Relaxed structures: Fm-3m Rh(100) on Cmcm Ta3N5(110)

8 cells of Rh(100) on 1 of Ta3N5(110), with [011] along [1-10]; the film is strained by +2.0% and −4.3% in the plane and +1.0% along its normal. The learned potential PET-MAD placed the film on the substrate, for up to three pairs of terminations. DFT then relaxed up to 6 Å on each side of the interface, with the rest of the substrate held and the rest of the film rigid, and the same atoms of each slab alone.

The strained slab of Fm-3m Rh(100) alone (Rh56), relaxed in r2SCAN+rVV10:
56
Lattice="5.4743 0 0 0 10.272 0 0 0 25.6" pbc="T T F"
Rh 0.132 0.814 7.142
Rh 2.872 0.814 7.142
Rh 0.135 3.382 7.142
Rh 2.868 3.382 7.142
Rh 2.871 5.95 7.142
Rh 0.134 5.95 7.142
Rh 0.132 8.518 7.142
Rh 2.869 8.518 7.142
Rh 1.497 2.098 8.986
Rh 4.235 2.098 8.986
Rh 1.499 4.667 8.986
Rh 4.237 4.666 8.985
Rh 1.498 7.234 8.985
Rh 4.235 7.234 8.986
Rh 1.498 9.802 8.985
Rh 4.236 9.802 8.986
Rh 0.128 0.816 10.891
Rh 2.865 0.816 10.891
Rh 0.128 3.384 10.891
Rh 2.866 3.384 10.891
Rh 0.129 5.952 10.891
Rh 2.865 5.952 10.891
Rh 0.128 8.52 10.891
Rh 2.865 8.52 10.891
Rh 1.496 2.1 12.801
Rh 4.233 2.1 12.801
Rh 1.496 4.668 12.801
Rh 4.233 4.668 12.801
Rh 1.496 7.236 12.801
Rh 4.233 7.236 12.801
Rh 1.496 9.804 12.801
Rh 4.233 9.804 12.801
Rh 0.13 0.816 14.713
Rh 2.867 0.816 14.713
Rh 0.13 3.384 14.713
Rh 2.867 3.384 14.713
Rh 0.13 5.952 14.713
Rh 2.867 5.952 14.713
Rh 0.13 8.52 14.713
Rh 2.867 8.52 14.713
Rh 1.499 2.098 16.616
Rh 4.236 2.098 16.616
Rh 1.499 4.666 16.616
Rh 4.236 4.666 16.616
Rh 1.499 7.234 16.616
Rh 4.236 7.234 16.616
Rh 1.499 9.803 16.616
Rh 4.236 9.803 16.616
Rh 0.133 0.814 18.458
Rh 2.871 0.814 18.458
Rh 0.133 3.382 18.458
Rh 2.871 3.382 18.458
Rh 0.133 5.95 18.458
Rh 2.871 5.95 18.458
Rh 0.133 8.518 18.458
Rh 2.871 8.518 18.458
